Relaxed surfaces of Cu2NiAl (P4/mmm)

Miller indices refer to the conventional cell with roughly a = 3.5 Å, c = 3.7 Å. A slab's termination, or an adsorbate's site, needn't be the most stable one. Unless it was free, the lattice is the bulk crystal's, which may come from another functional.

A (111) slab (5 Al, 10 Cu and 5 Ni atoms), relaxed in RPBE:
20
Lattice="5.1051 0 0 2.5525 4.5852 0 0 0 22.6218" pbc="T T F"
Al 5.105 4.576 6.994
Cu 1.277 2.287 7.052
Cu 3.828 2.287 7.052
Ni 2.553 4.554 7.202
Cu 1.284 0.877 9.2
Cu 3.821 0.877 9.2
Al 2.553 3.152 9.198
Ni 5.105 3.16 9.181
Ni 2.553 1.743 11.311
Al 5.105 1.743 11.311
Cu 3.829 4.036 11.311
Cu 6.381 4.036 11.311
Al 2.553 0.334 13.424
Ni 5.105 0.326 13.44
Cu 3.821 2.61 13.422
Cu 6.39 2.61 13.422
Ni 5.105 3.518 15.42
Cu 1.277 1.199 15.57
Cu 3.828 1.199 15.57
Al 2.553 3.495 15.627

A (111) slab with H added as an adsorbate (15 Al, 30 Cu, 1 H and 15 Ni atoms), relaxed in RPBE with the first 36 atoms held:
61
Lattice="7.6576 4.5852 0 -7.6576 4.5852 0 0 0 22.6218" pbc="T T F"
Al -5.105 4.576 5.744
Al 0 4.576 5.744
Al 5.105 4.576 5.744
Cu -1.277 2.287 5.802
Cu 1.277 2.287 5.802
Cu -3.829 6.873 5.802
Cu -1.276 6.873 5.802
Cu 1.276 6.873 5.802
Cu 3.829 6.873 5.802
Ni -2.553 4.554 5.952
Ni 2.553 4.554 5.952
Ni 0 9.139 5.952
Ni -5.105 3.16 7.931
Al -2.553 3.152 7.948
Ni 0 3.16 7.931
Al 2.553 3.152 7.948
Ni 5.105 3.16 7.931
Al 0 7.738 7.948
Cu -1.284 0.877 7.95
Cu 1.284 0.877 7.95
Cu -3.837 5.462 7.95
Cu -1.268 5.462 7.95
Cu 1.268 5.462 7.95
Cu 3.837 5.462 7.95
Ni -2.553 1.743 10.061
Al 0 1.743 10.061
Ni 2.553 1.743 10.061
Cu -6.381 4.036 10.061
Cu -3.829 4.036 10.061
Cu -1.276 4.036 10.061
Cu 1.276 4.036 10.061
Cu 3.829 4.036 10.061
Cu 6.381 4.036 10.061
Al -2.553 6.328 10.061
Ni 0 6.328 10.061
Al 2.553 6.328 10.061
Ni 0.007 0.319 12.195
Cu -3.827 2.615 12.179
Cu -1.281 2.602 12.16
Cu 1.288 2.596 12.178
Cu 3.817 2.596 12.178
Al -5.105 4.914 12.15
Ni -2.56 4.904 12.195
Al 0.002 4.913 12.173
Ni 2.553 4.909 12.175
Al 5.103 4.913 12.173
Cu -1.271 7.187 12.16
Cu 1.274 7.2 12.179
Ni -5.105 3.549 14.202
Ni 0.01 3.507 14.167
Ni 5.095 3.507 14.167
Cu -1.277 1.185 14.314
Al -2.525 3.475 14.347
Cu -1.275 5.77 14.314
Cu 1.274 5.791 14.313
Cu 3.831 5.791 14.313
Al -0.028 8.06 14.347
Cu 1.268 1.208 14.351
Al 2.553 3.524 14.356
Cu -3.82 5.793 14.351
H -5.105 4.851 15.202

A (111) slab with H added as an adsorbate (15 Al, 30 Cu, 1 H and 15 Ni atoms), relaxed in RPBE with the first 36 atoms held:
61
Lattice="7.6576 4.5852 0 -7.6576 4.5852 0 0 0 22.6218" pbc="T T F"
Al -5.105 4.576 5.744
Al 0 4.576 5.744
Al 5.105 4.576 5.744
Cu -1.277 2.287 5.802
Cu 1.277 2.287 5.802
Cu -3.829 6.873 5.802
Cu -1.276 6.873 5.802
Cu 1.276 6.873 5.802
Cu 3.829 6.873 5.802
Ni -2.553 4.554 5.952
Ni 2.553 4.554 5.952
Ni 0 9.139 5.952
Ni -5.105 3.16 7.931
Al -2.553 3.152 7.948
Ni 0 3.16 7.931
Al 2.553 3.152 7.948
Ni 5.105 3.16 7.931
Al 0 7.738 7.948
Cu -1.284 0.877 7.95
Cu 1.284 0.877 7.95
Cu -3.837 5.462 7.95
Cu -1.268 5.462 7.95
Cu 1.268 5.462 7.95
Cu 3.837 5.462 7.95
Ni -2.553 1.743 10.061
Al 0 1.743 10.061
Ni 2.553 1.743 10.061
Cu -6.381 4.036 10.061
Cu -3.829 4.036 10.061
Cu -1.276 4.036 10.061
Cu 1.276 4.036 10.061
Cu 3.829 4.036 10.061
Cu 6.381 4.036 10.061
Al -2.553 6.328 10.061
Ni 0 6.328 10.061
Al 2.553 6.328 10.061
Ni 0 0.319 12.173
Cu -3.826 2.614 12.166
Cu -1.284 2.608 12.173
Cu 1.284 2.608 12.173
Cu 3.826 2.614 12.166
Al -5.117 4.929 12.194
Ni -2.555 4.911 12.171
Al 0 4.899 12.199
Ni 2.555 4.911 12.171
Al 5.117 4.929 12.194
Cu -1.267 7.189 12.163
Cu 1.267 7.189 12.163
Ni -5.122 3.522 14.169
Ni 5.122 3.522 14.169
Ni 0 3.485 14.252
Cu -3.834 5.797 14.313
Cu -1.277 5.776 14.312
Cu 1.277 5.776 14.312
Cu 3.834 5.797 14.313
Cu -1.275 1.203 14.386
Cu 1.275 1.203 14.386
Al -2.581 3.517 14.358
Al 2.581 3.517 14.358
Al 0 8.068 14.362
H 0 2.126 15.229

A (111) slab with CH3 added as an adsorbate (15 Al, 1 C, 30 Cu, 3 H and 15 Ni atoms), relaxed in RPBE with the first 36 atoms held:
64
Lattice="7.6576 4.5852 0 -7.6576 4.5852 0 0 0 22.6218" pbc="T T F"
Al -5.105 4.576 5.744
Al 0 4.576 5.744
Al 5.105 4.576 5.744
Cu -1.277 2.287 5.802
Cu 1.277 2.287 5.802
Cu -3.829 6.873 5.802
Cu -1.276 6.873 5.802
Cu 1.276 6.873 5.802
Cu 3.829 6.873 5.802
Ni -2.553 4.554 5.952
Ni 2.553 4.554 5.952
Ni 0 9.139 5.952
Ni -5.105 3.16 7.931
Al -2.553 3.152 7.948
Ni 0 3.16 7.931
Al 2.553 3.152 7.948
Ni 5.105 3.16 7.931
Al 0 7.738 7.948
Cu -1.284 0.877 7.95
Cu 1.284 0.877 7.95
Cu -3.837 5.462 7.95
Cu -1.268 5.462 7.95
Cu 1.268 5.462 7.95
Cu 3.837 5.462 7.95
Ni -2.553 1.743 10.061
Al 0 1.743 10.061
Ni 2.553 1.743 10.061
Cu -6.381 4.036 10.061
Cu -3.829 4.036 10.061
Cu -1.276 4.036 10.061
Cu 1.276 4.036 10.061
Cu 3.829 4.036 10.061
Cu 6.381 4.036 10.061
Al -2.553 6.328 10.061
Ni 0 6.328 10.061
Al 2.553 6.328 10.061
Cu -3.826 2.597 12.148
Cu 3.826 2.597 12.148
Ni 0 0.326 12.164
Cu -1.269 2.618 12.192
Cu 1.269 2.618 12.192
Al -5.111 4.909 12.168
Ni -2.546 4.904 12.191
Al 0 4.903 12.173
Ni 2.546 4.904 12.191
Al 5.111 4.909 12.168
Cu -1.263 7.172 12.181
Cu 1.263 7.172 12.181
Ni -5.124 3.501 14.163
Ni 5.124 3.501 14.163
Cu -1.282 1.2 14.308
Cu 1.282 1.2 14.308
Al -2.608 3.457 14.299
Al 2.608 3.457 14.299
Ni 0 3.565 14.275
Cu -3.831 5.759 14.307
Cu -1.278 5.772 14.344
Cu 1.278 5.772 14.344
Cu 3.831 5.759 14.307
Al 0 8.117 14.327
C 0 4.77 16.045
H 0 3.736 16.442
H -0.884 5.272 16.479
H 0.884 5.272 16.479

A (111) slab with CH3 added as an adsorbate (15 Al, 1 C, 30 Cu, 3 H and 15 Ni atoms), relaxed in RPBE with the first 36 atoms held:
64
Lattice="7.6576 4.5852 0 -7.6576 4.5852 0 0 0 22.6218" pbc="T T F"
Al -5.105 4.576 5.744
Al 0 4.576 5.744
Al 5.105 4.576 5.744
Cu -1.277 2.287 5.802
Cu 1.277 2.287 5.802
Cu -3.829 6.873 5.802
Cu -1.276 6.873 5.802
Cu 1.276 6.873 5.802
Cu 3.829 6.873 5.802
Ni -2.553 4.554 5.952
Ni 2.553 4.554 5.952
Ni 0 9.139 5.952
Ni -5.105 3.16 7.931
Al -2.553 3.152 7.948
Ni 0 3.16 7.931
Al 2.553 3.152 7.948
Ni 5.105 3.16 7.931
Al 0 7.738 7.948
Cu -1.284 0.877 7.95
Cu 1.284 0.877 7.95
Cu -3.837 5.462 7.95
Cu -1.268 5.462 7.95
Cu 1.268 5.462 7.95
Cu 3.837 5.462 7.95
Ni -2.553 1.743 10.061
Al 0 1.743 10.061
Ni 2.553 1.743 10.061
Cu -6.381 4.036 10.061
Cu -3.829 4.036 10.061
Cu -1.276 4.036 10.061
Cu 1.276 4.036 10.061
Cu 3.829 4.036 10.061
Cu 6.381 4.036 10.061
Al -2.553 6.328 10.061
Ni 0 6.328 10.061
Al 2.553 6.328 10.061
Ni -0.008 0.314 12.174
Cu -3.817 2.604 12.157
Cu -1.26 2.626 12.213
Cu 1.286 2.605 12.181
Cu 3.813 2.603 12.164
Al -5.1 4.904 12.158
Ni -2.549 4.909 12.171
Al 0.005 4.898 12.196
Ni 2.551 4.893 12.211
Al 5.11 4.915 12.163
Cu -1.275 7.189 12.156
Cu 1.264 7.183 12.162
Ni -5.111 3.492 14.161
Ni 5.064 3.509 14.161
Cu 1.266 1.118 14.26
Cu -1.288 1.178 14.313
Al -2.573 3.492 14.345
Ni 0.044 3.495 14.288
Cu -3.858 5.776 14.301
Cu -1.326 5.794 14.285
Cu 1.254 5.828 14.305
Cu 3.83 5.778 14.295
Al 2.527 3.478 14.399
Al -0.043 8.066 14.365
C 1.09 3.865 16.139
H 0.211 3.319 16.523
H 1.959 3.357 16.603
H 1.068 4.884 16.553

A (111) slab with CH3 added as an adsorbate (15 Al, 1 C, 30 Cu, 3 H and 15 Ni atoms), relaxed in RPBE with the first 36 atoms held:
64
Lattice="7.6576 4.5852 0 -7.6576 4.5852 0 0 0 22.6218" pbc="T T F"
Al -5.105 4.576 5.744
Al 0 4.576 5.744
Al 5.105 4.576 5.744
Cu -1.277 2.287 5.802
Cu 1.277 2.287 5.802
Cu -3.829 6.873 5.802
Cu -1.276 6.873 5.802
Cu 1.276 6.873 5.802
Cu 3.829 6.873 5.802
Ni -2.553 4.554 5.952
Ni 2.553 4.554 5.952
Ni 0 9.139 5.952
Ni -5.105 3.16 7.931
Al -2.553 3.152 7.948
Ni 0 3.16 7.931
Al 2.553 3.152 7.948
Ni 5.105 3.16 7.931
Al 0 7.738 7.948
Cu -1.284 0.877 7.95
Cu 1.284 0.877 7.95
Cu -3.837 5.462 7.95
Cu -1.268 5.462 7.95
Cu 1.268 5.462 7.95
Cu 3.837 5.462 7.95
Ni -2.553 1.743 10.061
Al 0 1.743 10.061
Ni 2.553 1.743 10.061
Cu -6.381 4.036 10.061
Cu -3.829 4.036 10.061
Cu -1.276 4.036 10.061
Cu 1.276 4.036 10.061
Cu 3.829 4.036 10.061
Cu 6.381 4.036 10.061
Al -2.553 6.328 10.061
Ni 0 6.328 10.061
Al 2.553 6.328 10.061
Ni -0.008 0.316 12.184
Cu -3.818 2.6 12.161
Cu -1.287 2.6 12.161
Cu 1.285 2.597 12.154
Cu 3.838 2.618 12.193
Al -5.102 4.91 12.169
Ni -2.552 4.907 12.185
Al -0.004 4.91 12.169
Ni 2.561 4.901 12.185
Al 5.105 4.892 12.203
Cu -1.286 7.203 12.193
Cu 1.268 7.182 12.153
Ni -5.1 3.492 14.165
Ni -0.005 3.492 14.165
Cu -1.26 1.202 14.295
Cu 1.281 1.175 14.309
Al 2.523 3.466 14.32
Cu -3.837 5.75 14.306
Cu -1.268 5.75 14.306
Cu 1.272 5.76 14.308
Cu 3.813 5.787 14.296
Al 0.03 8.052 14.32
Al -2.552 3.484 14.364
Ni 5.105 3.492 14.368
C 5.104 3.834 16.363
H 4.218 4.369 16.729
H 5.991 4.367 16.73
H -2.555 7.403 16.784
